Relaxed surfaces of RuTeSe (Pmn21)

Miller indices refer to the conventional cell with roughly a = 3.9 Å, b = 5.1 Å, c = 6.2 Å. A slab's termination, or an adsorbate's site, needn't be the most stable one. Unless it was free, the lattice is the bulk crystal's, which may come from another functional.

A (110) slab (10 Ru, 10 Se and 10 Te atoms), relaxed in r2SCAN:
30
Lattice="6.2256 0 0 0 6.4385 0 0 0 28.1853" pbc="T T F"
Te 5.414 1.192 7.231
Se 3.951 4.447 7.378
Ru 6.145 3.54 8.015
Ru 3.182 0.2 8.087
Te 2.3 2.637 8.488
Se 0.819 5.867 8.499
Se 3.921 0.253 10.331
Te 5.396 3.449 10.367
Ru 3.093 2.506 11.018
Ru 6.194 5.814 10.958
Se 0.801 1.695 11.645
Te 2.288 4.906 11.65
Se 3.898 2.572 13.432
Te 5.405 5.808 13.421
Ru 6.201 1.749 14.066
Ru 3.089 4.892 14.119
Te 2.292 0.834 14.764
Se 0.785 4.07 14.753
Te 5.401 1.735 16.535
Se 3.914 4.946 16.541
Ru 3.081 0.828 17.227
Ru 6.206 4.135 17.167
Te 2.283 3.193 17.819
Se 0.808 6.389 17.854
Se 3.932 0.775 19.686
Te 5.413 4.004 19.698
Ru 0.069 0.003 20.098
Ru 3.032 3.101 20.17
Se 0.839 2.195 20.808
Te 2.301 5.449 20.955
